Relaxed structures: P-43m Cu3TaSe4(100) on Pa-3 FeS2(100)

2 cells of Cu3TaSe4(100) on 2 of FeS2(100), with [011] along [011]; the film is strained by −4.1% and −4.1% in the plane and +2.4% along its normal. The learned potential PET-MAD placed the film on the substrate, for up to three pairs of terminations. DFT then relaxed up to 6 Å on each side of the interface, with the rest of the substrate held and the rest of the film rigid, and the same atoms of each slab alone.

The interface (24 Cu, 36 Fe, 72 S, 32 Se and 8 Ta atoms), relaxed in r2SCAN+rVV10:
172
Lattice="5.3892 5.3892 0 -5.3892 5.3892 0 0 0 60.48" pbc="T T F"
S -0.646 2.061 7.186
S -2.053 4.755 7.189
S 3.337 4.755 7.189
S -0.646 7.45 7.186
Fe -0.049 0.066 7.906
Fe -2.644 2.758 7.907
Fe 2.745 2.758 7.907
Fe -0.049 5.455 7.906
S 0.63 3.357 8.323
S -3.325 6.05 8.326
S 2.064 6.05 8.326
S 0.63 8.746 8.323
S -0.619 0.629 9.858
S -2.073 3.322 9.858
S 3.316 3.322 9.858
S -0.619 6.018 9.858
Fe -0.005 2.689 10.469
Fe -2.685 5.382 10.47
Fe 2.704 5.382 10.47
Fe -0.005 8.078 10.469
S 0.629 4.759 11.085
S -3.321 7.453 11.085
S 2.068 7.453 11.085
S 0.629 10.148 11.085
S -0.619 2.075 12.529
S -2.075 4.77 12.529
S 3.314 4.77 12.529
S -0.619 7.465 12.529
Fe 0 0 13.149
Fe -2.695 2.695 13.149
Fe 2.695 2.695 13.149
Fe 0 5.389 13.149
S 0.619 3.314 13.768
S -3.314 6.008 13.768
S 2.075 6.008 13.768
S 0.619 8.703 13.768
S -0.619 0.619 15.224
S -2.075 3.314 15.224
S 3.314 3.314 15.224
S -0.619 6.008 15.224
Fe 0 2.695 15.843
Fe -2.695 5.389 15.843
Fe 2.695 5.389 15.843
Fe 0 8.084 15.843
S 2.075 2.075 16.462
S -4.77 4.77 16.462
S 0.619 4.77 16.462
S 2.076 7.465 16.462
S -0.619 2.075 17.919
S -2.075 4.77 17.919
S 3.314 4.77 17.919
S -0.619 7.465 17.919
Fe 0 0 18.538
Fe -2.695 2.695 18.538
Fe 2.695 2.695 18.538
Fe 0 5.389 18.538
S 0.619 3.314 19.157
S -3.314 6.008 19.157
S 2.075 6.008 19.157
S 0.619 8.703 19.157
S -0.619 0.619 20.613
S -2.075 3.314 20.613
S 3.314 3.314 20.613
S -0.619 6.008 20.613
Fe 0 2.695 21.232
Fe -2.695 5.389 21.232
Fe 2.695 5.389 21.232
Fe 0 8.084 21.232
S 2.075 2.075 21.851
S -4.77 4.77 21.851
S 0.619 4.77 21.851
S 2.076 7.465 21.851
S -0.619 2.075 23.308
S -2.075 4.77 23.308
S 3.314 4.77 23.308
S -0.619 7.465 23.308
Fe 0 0 23.927
Fe -2.695 2.695 23.927
Fe 2.695 2.695 23.927
Fe 0 5.389 23.927
S 0.619 3.314 24.546
S -3.314 6.008 24.546
S 2.075 6.008 24.546
S 0.619 8.703 24.546
S -2.07 3.309 25.982
S -0.622 6.01 25.989
S 4.767 6.006 25.999
S -2.07 8.704 26
Fe 0.001 2.684 26.614
Fe -2.689 5.383 26.598
Fe 2.698 5.383 26.62
Fe -0.004 8.077 26.62
S 0.626 4.755 27.23
S -3.313 7.458 27.241
S 2.07 7.452 27.231
S 0.616 10.147 27.244
S -0.628 2.034 28.728
S -2.053 4.715 28.651
S -0.628 7.434 28.742
S 3.322 4.739 28.756
Fe 0.039 5.324 29.232
Fe 2.657 8.028 29.223
Fe -2.737 8.026 29.276
Fe 0.038 10.713 29.273
S 0.597 3.318 29.889
S -3.322 6.017 29.858
S 2.076 6.02 29.892
S 0.613 8.694 29.901
Cu -1.785 4.739 31.025
Se -0.057 0.46 32.082
Se 2.765 3.039 32.055
Se -0.038 5.85 32.187
Se -2.751 3.002 32.275
Cu 1.343 4.351 33.473
Ta 4.037 4.434 33.559
Cu -4.067 4.538 33.561
Cu -1.301 1.725 33.672
Ta -1.347 4.423 33.711
Cu -1.402 7.138 33.653
Se 2.597 5.783 35.019
Se 0.053 8.464 35.047
Se 0.1 3.032 35.101
Se -2.763 5.827 35.127
Cu 4.018 4.433 36.445
Cu -1.339 4.411 36.492
Se 0.023 0.427 37.875
Se -2.739 3.035 37.874
Se 2.651 3.035 37.874
Se 0.023 5.816 37.875
Cu -1.362 1.728 39.349
Cu -4.05 4.424 39.332
Ta -1.355 4.423 39.338
Cu 1.339 4.424 39.332
Ta 4.034 4.423 39.338
Cu -1.362 7.118 39.349
Se 0.031 3.04 40.804
Se -2.749 5.804 40.802
Se 2.64 5.804 40.802
Se 0.031 8.43 40.804
Cu -1.359 4.425 42.214
Cu 4.03 4.425 42.214
Se 0.023 0.427 43.627
Se -2.739 3.035 43.626
Se 2.651 3.035 43.626
Se 0.023 5.816 43.627
Cu -1.362 1.728 45.101
Cu -4.05 4.424 45.084
Ta -1.355 4.423 45.09
Cu 1.339 4.424 45.084
Ta 4.034 4.423 45.09
Cu -1.362 7.118 45.101
Se 0.031 3.04 46.555
Se -2.749 5.804 46.554
Se 2.64 5.804 46.554
Se 0.031 8.43 46.555
Cu -1.359 4.425 47.966
Cu 4.03 4.425 47.966
Se 0.039 0.43 49.325
Se 2.64 3.026 49.329
Se -2.733 3.04 49.405
Se 0.023 5.805 49.402
Cu -1.29 1.728 50.832
Cu 1.341 4.364 50.824
Ta 4.039 4.421 50.761
Cu -4.043 4.488 50.824
Cu -1.421 7.114 50.832
Ta -1.351 4.42 50.9
Se 0.026 3.045 52.328
Se -2.726 5.79 52.332
Se 2.622 5.834 52.259
Se 0.061 8.395 52.262
Cu 4.023 4.408 53.383

The strained slab of P-43m Cu3TaSe4(100) alone (24 Cu, 32 Se and 8 Ta atoms), relaxed in r2SCAN+rVV10:
64
Lattice="5.3892 5.3892 0 -5.3892 5.3892 0 0 0 35.84" pbc="T T F"
Cu -1.369 4.418 6.758
Se 0.039 0.387 7.802
Se 2.662 3.031 7.791
Se -2.759 2.984 7.885
Se 0.056 5.823 7.88
Ta 4.042 4.402 9.222
Cu -1.268 1.704 9.307
Cu 1.349 4.335 9.3
Cu -4.043 4.462 9.313
Cu -1.443 7.097 9.307
Ta -1.347 4.402 9.382
Se 2.662 5.782 10.72
Se 0.023 8.402 10.72
Se 0.052 3.009 10.813
Se -2.75 5.789 10.82
Cu 4.043 4.404 12.146
Cu -1.343 4.402 12.199
Se 0.037 0.402 13.574
Se -2.725 3.01 13.573
Se 2.664 3.01 13.573
Se 0.037 5.791 13.574
Cu -1.349 1.704 15.048
Cu -4.037 4.4 15.03
Ta -1.342 4.398 15.037
Cu 1.352 4.4 15.03
Ta 4.047 4.398 15.037
Cu -1.349 7.093 15.048
Se 0.045 3.016 16.502
Se -2.736 5.78 16.501
Se 2.653 5.78 16.501
Se 0.045 8.405 16.502
Cu -1.346 4.4 17.913
Cu 4.043 4.4 17.913
Se 0.037 0.402 19.326
Se -2.725 3.01 19.324
Se 2.664 3.01 19.324
Se 0.037 5.791 19.326
Cu -1.349 1.704 20.799
Cu -4.037 4.4 20.782
Ta -1.342 4.398 20.788
Cu 1.352 4.4 20.782
Ta 4.047 4.398 20.788
Cu -1.349 7.093 20.799
Se 0.045 3.016 22.254
Se -2.736 5.78 22.252
Se 2.653 5.78 22.252
Se 0.045 8.405 22.254
Cu -1.346 4.4 23.665
Cu 4.043 4.4 23.665
Se 0.053 0.406 25.024
Se 2.654 3.001 25.028
Se -2.72 3.015 25.103
Se 0.036 5.78 25.101
Cu -1.277 1.703 26.53
Cu 1.354 4.34 26.522
Ta 4.053 4.396 26.46
Cu -4.03 4.464 26.522
Cu -1.408 7.089 26.531
Ta -1.337 4.395 26.599
Se 0.039 3.021 28.026
Se -2.712 5.765 28.03
Se 2.635 5.81 27.958
Se 0.075 8.37 27.96
Cu 4.037 4.383 29.082
